Relaxed surfaces of InRhO3 (Pnma)

Miller indices refer to the conventional cell with roughly a = 5.5 Å, b = 7.9 Å, c = 5.3 Å. A slab's termination, or an adsorbate's site, needn't be the most stable one. Unless it was free, the lattice is the bulk crystal's, which may come from another functional.

A (121) slab (12 In, 36 O and 12 Rh atoms), relaxed in r2SCAN:
60
Lattice="7.5597 0 0 -0.2545 10.8086 0 0 0 22.0746" pbc="T T F"
O 3.564 1.858 7.306
O 6.763 9.233 7.257
O 3.814 7.225 7.477
O 7.296 3.538 7.608
O 1.903 5.032 7.755
In 1.853 2.869 8.071
O 1.745 10.152 8.078
In 5.431 2.774 8.218
Rh 0.07 5.367 8.35
Rh -0.156 10.711 8.271
Rh 3.8 0.192 8.401
In 5.664 7.945 8.432
In 2.17 8.14 8.429
O 5.77 0.699 8.528
Rh 3.672 5.514 8.476
O 5.671 5.722 8.943
O 0.3 7.384 9.121
O 3.621 3.651 9.217
O 4.084 9.235 9.28
O 0.941 1.648 9.538
O 2.975 6.701 9.966
O 0.357 4.675 10.136
O 7.241 10.051 10.105
O 3.686 0.955 10.285
O 5.803 2.621 10.383
In 5.767 0.387 10.71
O 5.665 7.615 10.808
In 1.779 0.256 10.994
Rh 0.127 2.887 11.037
Rh 3.907 2.887 11.037
Rh 0 8.291 11.037
Rh 3.78 8.291 11.037
In 6.036 5.517 11.08
O 1.894 8.966 11.266
In 2.047 5.386 11.365
O 2.011 3.152 11.691
O 4.129 4.818 11.79
O 7.457 1.098 11.939
O 0.319 6.531 11.97
O 4.585 9.881 12.108
O 6.873 4.125 12.537
O 3.475 7.346 12.795
O 4.193 2.122 12.857
O 7.259 9.197 12.953
O 2.143 0.051 13.132
O 2.044 5.074 13.546
Rh 4.142 0.259 13.598
In 5.39 8.442 13.646
In 1.896 8.636 13.643
Rh 0.185 0.406 13.725
Rh 4.015 5.581 13.673
Rh 0.156 5.871 13.804
In 2.383 3 13.857
In 5.962 2.904 14.004
O 5.814 6.43 13.997
O 5.911 0.741 14.32
O 0.518 2.235 14.466
O 3.746 9.356 14.597
O 4.251 3.916 14.769
O 0.797 7.349 14.818

A (121) slab with H added as an adsorbate (1 H, 12 In, 36 O and 12 Rh atoms, net moment 1 μB), relaxed in r2SCAN with the first 35 atoms held:
61
Lattice="7.5597 0 0 -0.2545 10.8086 0 0 0 22.0746" pbc="T T F"
O 6.763 9.233 6.007
O 3.564 1.858 6.056
O 3.814 7.225 6.227
O 7.296 3.538 6.358
O 1.903 5.032 6.505
In 1.853 2.869 6.821
O 1.745 10.152 6.828
In 5.431 2.774 6.968
Rh -0.156 10.711 7.021
Rh 0.07 5.367 7.1
Rh 3.8 0.192 7.151
Rh 3.672 5.514 7.226
In 5.664 7.945 7.182
In 2.17 8.14 7.179
O 5.77 0.699 7.278
O 5.671 5.722 7.693
O 0.3 7.384 7.871
O 3.621 3.651 7.967
O 4.084 9.235 8.03
O 0.941 1.648 8.288
O 2.975 6.701 8.716
O 0.357 4.675 8.886
O 7.241 10.051 8.855
O 3.686 0.955 9.035
O 5.803 2.621 9.133
In 5.767 0.387 9.46
O 5.665 7.615 9.558
In 1.779 0.256 9.744
Rh 0.127 2.887 9.787
Rh 3.907 2.887 9.787
In 6.036 5.517 9.83
Rh 0 8.291 9.787
Rh 3.78 8.291 9.787
O 1.894 8.966 10.016
In 2.047 5.386 10.115
O 2.013 3.152 10.456
O 4.128 4.851 10.561
O 7.478 1.104 10.69
O 0.338 6.548 10.73
O 4.556 9.861 10.833
O 6.885 4.153 11.293
O 4.238 2.195 11.624
O 3.522 7.466 11.62
O 7.281 9.254 11.684
O 2.143 0.053 11.926
O 2.054 5.104 12.299
In 5.421 8.492 12.26
In 1.818 8.685 12.307
Rh 4.017 5.65 12.446
Rh 4.102 0.43 12.524
Rh 0.189 0.487 12.506
In 2.44 3.018 12.638
Rh 0.17 5.904 12.566
In 5.986 2.974 12.798
O 5.824 6.5 12.769
O 5.921 0.858 13.199
O 0.555 2.297 13.243
O 4.269 3.994 13.538
O 3.79 9.38 13.515
O 0.854 7.386 13.571
H 3.856 9.473 14.472

A (121) slab with H added as an adsorbate (1 H, 12 In, 36 O and 12 Rh atoms, net moment 1 μB), relaxed in r2SCAN with the first 35 atoms held:
61
Lattice="7.5597 0 0 -0.2545 10.8086 0 0 0 22.0746" pbc="T T F"
O 6.763 9.233 6.007
O 3.564 1.858 6.056
O 3.814 7.225 6.227
O 7.296 3.538 6.358
O 1.903 5.032 6.505
In 1.853 2.869 6.821
O 1.745 10.152 6.828
In 5.431 2.774 6.968
Rh -0.156 10.711 7.021
Rh 0.07 5.367 7.1
Rh 3.8 0.192 7.151
Rh 3.672 5.514 7.226
In 5.664 7.945 7.182
In 2.17 8.14 7.179
O 5.77 0.699 7.278
O 5.671 5.722 7.693
O 0.3 7.384 7.871
O 3.621 3.651 7.967
O 4.084 9.235 8.03
O 0.941 1.648 8.288
O 2.975 6.701 8.716
O 0.357 4.675 8.886
O 7.241 10.051 8.855
O 3.686 0.955 9.035
O 5.803 2.621 9.133
In 5.767 0.387 9.46
O 5.665 7.615 9.558
In 1.779 0.256 9.744
Rh 0.127 2.887 9.787
Rh 3.907 2.887 9.787
In 6.036 5.517 9.83
Rh 0 8.291 9.787
Rh 3.78 8.291 9.787
O 1.894 8.966 10.016
In 2.047 5.386 10.115
O 2.014 3.148 10.447
O 4.126 4.828 10.539
O 7.456 1.095 10.691
O 0.355 6.547 10.725
O 4.56 9.867 10.807
O 6.862 4.173 11.332
O 4.257 2.195 11.616
O 3.441 7.35 11.556
O 7.28 9.176 11.76
O 2.106 0.121 11.886
O 2.023 5.009 12.333
In 5.305 8.513 12.338
In 1.916 8.749 12.291
Rh 4 5.58 12.436
Rh 0.152 0.443 12.501
Rh 4.066 0.388 12.526
Rh 0.103 5.777 12.511
In 2.434 2.922 12.631
O 5.79 6.454 12.71
In 5.958 2.9 12.818
O 5.894 0.772 13.207
O 0.508 2.268 13.224
O 3.673 9.373 13.396
O 4.27 3.96 13.563
O 0.879 7.336 13.579
H 1.527 6.94 14.177

A (121) slab with H added as an adsorbate (1 H, 12 In, 36 O and 12 Rh atoms, net moment 0.8 μB), relaxed in r2SCAN with the first 35 atoms held:
61
Lattice="7.5597 0 0 -0.2545 10.8086 0 0 0 22.0746" pbc="T T F"
O 6.763 9.233 6.007
O 3.564 1.858 6.056
O 3.814 7.225 6.227
O 7.296 3.538 6.358
O 1.903 5.032 6.505
In 1.853 2.869 6.821
O 1.745 10.152 6.828
In 5.431 2.774 6.968
Rh -0.156 10.711 7.021
Rh 0.07 5.367 7.1
Rh 3.8 0.192 7.151
Rh 3.672 5.514 7.226
In 5.664 7.945 7.182
In 2.17 8.14 7.179
O 5.77 0.699 7.278
O 5.671 5.722 7.693
O 0.3 7.384 7.871
O 3.621 3.651 7.967
O 4.084 9.235 8.03
O 0.941 1.648 8.288
O 2.975 6.701 8.716
O 0.357 4.675 8.886
O 7.241 10.051 8.855
O 3.686 0.955 9.035
O 5.803 2.621 9.133
In 5.767 0.387 9.46
O 5.665 7.615 9.558
In 1.779 0.256 9.744
Rh 0.127 2.887 9.787
Rh 3.907 2.887 9.787
In 6.036 5.517 9.83
Rh 0 8.291 9.787
Rh 3.78 8.291 9.787
O 1.894 8.966 10.016
In 2.047 5.386 10.115
O 2.014 3.145 10.456
O 4.128 4.827 10.54
O 7.465 1.096 10.677
O 0.337 6.54 10.712
O 4.563 9.891 10.818
O 6.878 4.144 11.306
O 3.439 7.35 11.547
O 4.232 2.188 11.61
O 7.271 9.197 11.724
O 2.113 0.095 11.899
O 2.032 5.038 12.316
In 5.318 8.519 12.322
Rh 4.002 5.587 12.424
In 1.89 8.678 12.362
Rh 0.159 0.436 12.476
Rh 4.038 0.382 12.528
Rh 0.155 5.879 12.543
O 5.814 6.478 12.647
In 2.442 2.936 12.659
In 5.967 2.913 12.797
O 5.897 0.778 13.152
O 0.515 2.254 13.211
O 3.682 9.384 13.372
O 4.275 3.962 13.538
O 0.845 7.287 13.545
H 3.561 1.129 13.804

A (121) slab (12 In, 36 O and 12 Rh atoms), relaxed in HSE06+D4 with the first 35 atoms held:
60
Lattice="7.5597 0 0 -0.2545 10.8086 0 0 0 22.0746" pbc="T T F"
O 6.763 9.233 6.007
O 3.564 1.858 6.056
O 3.814 7.225 6.227
O 7.296 3.538 6.358
O 1.903 5.032 6.505
In 1.853 2.869 6.821
O 1.745 10.152 6.828
In 5.431 2.774 6.968
Rh -0.156 10.711 7.021
Rh 0.07 5.367 7.1
Rh 3.8 0.192 7.151
Rh 3.672 5.514 7.226
In 5.664 7.945 7.182
In 2.17 8.14 7.179
O 5.77 0.699 7.278
O 5.671 5.722 7.693
O 0.3 7.384 7.871
O 3.621 3.651 7.967
O 4.084 9.235 8.03
O 0.941 1.648 8.288
O 2.975 6.701 8.716
O 0.357 4.675 8.886
O 7.241 10.051 8.855
O 3.686 0.955 9.035
O 5.803 2.621 9.133
In 5.767 0.387 9.46
O 5.665 7.615 9.558
In 1.779 0.256 9.744
Rh 0.127 2.887 9.787
Rh 3.907 2.887 9.787
In 6.036 5.517 9.83
Rh 0 8.291 9.787
Rh 3.78 8.291 9.787
O 1.894 8.966 10.016
In 2.047 5.386 10.115
O 2.014 3.167 10.411
O 4.14 4.806 10.534
O 7.454 1.102 10.668
O 0.329 6.527 10.688
O 4.579 9.886 10.822
O 6.878 4.104 11.264
O 3.416 7.29 11.477
O 4.151 2.084 11.585
O 7.243 9.214 11.656
O 2.147 0.024 11.866
Rh 4.142 0.22 12.29
O 2.043 5.057 12.287
In 5.411 8.418 12.304
In 1.903 8.603 12.331
Rh 0.197 0.397 12.42
Rh 3.993 5.566 12.37
Rh 0.155 5.848 12.484
In 2.372 2.999 12.555
O 5.808 6.418 12.569
In 5.942 2.864 12.675
O 5.917 0.742 12.979
O 0.531 2.216 13.152
O 3.775 9.306 13.248
O 4.266 3.899 13.437
O 0.791 7.339 13.478

A (121) slab with H added as an adsorbate (1 H, 12 In, 36 O and 12 Rh atoms, net moment 1 μB), relaxed in HSE06+D4 with the first 35 atoms held:
61
Lattice="7.5597 0 0 -0.2545 10.8086 0 0 0 22.0746" pbc="T T F"
O 6.763 9.233 6.007
O 3.564 1.858 6.056
O 3.814 7.225 6.227
O 7.296 3.538 6.358
O 1.903 5.032 6.505
In 1.853 2.869 6.821
O 1.745 10.152 6.828
In 5.431 2.774 6.968
Rh -0.156 10.711 7.021
Rh 0.07 5.367 7.1
Rh 3.8 0.192 7.151
Rh 3.672 5.514 7.226
In 5.664 7.945 7.182
In 2.17 8.14 7.179
O 5.77 0.699 7.278
O 5.671 5.722 7.693
O 0.3 7.384 7.871
O 3.621 3.651 7.967
O 4.084 9.235 8.03
O 0.941 1.648 8.288
O 2.975 6.701 8.716
O 0.357 4.675 8.886
O 7.241 10.051 8.855
O 3.686 0.955 9.035
O 5.803 2.621 9.133
In 5.767 0.387 9.46
O 5.665 7.615 9.558
In 1.779 0.256 9.744
Rh 0.127 2.887 9.787
Rh 3.907 2.887 9.787
In 6.036 5.517 9.83
Rh 0 8.291 9.787
Rh 3.78 8.291 9.787
O 1.894 8.966 10.016
In 2.047 5.386 10.115
O 2.015 3.173 10.416
O 4.136 4.817 10.533
O 7.452 1.105 10.677
O 0.366 6.54 10.707
O 4.577 9.852 10.76
O 6.875 4.158 11.308
O 3.391 7.301 11.493
O 4.209 2.176 11.602
O 7.282 9.184 11.724
O 2.105 0.112 11.864
In 1.935 8.742 12.239
O 2.019 5.004 12.338
In 5.321 8.502 12.252
Rh 3.989 5.569 12.376
Rh 0.109 5.76 12.442
Rh 0.174 0.446 12.456
Rh 4.075 0.356 12.472
O 5.796 6.449 12.52
In 2.426 2.932 12.573
In 5.937 2.865 12.744
O 5.919 0.787 13.131
O 0.531 2.262 13.161
O 3.701 9.317 13.318
O 4.297 3.961 13.492
O 0.878 7.313 13.483
H 1.515 6.917 14.086
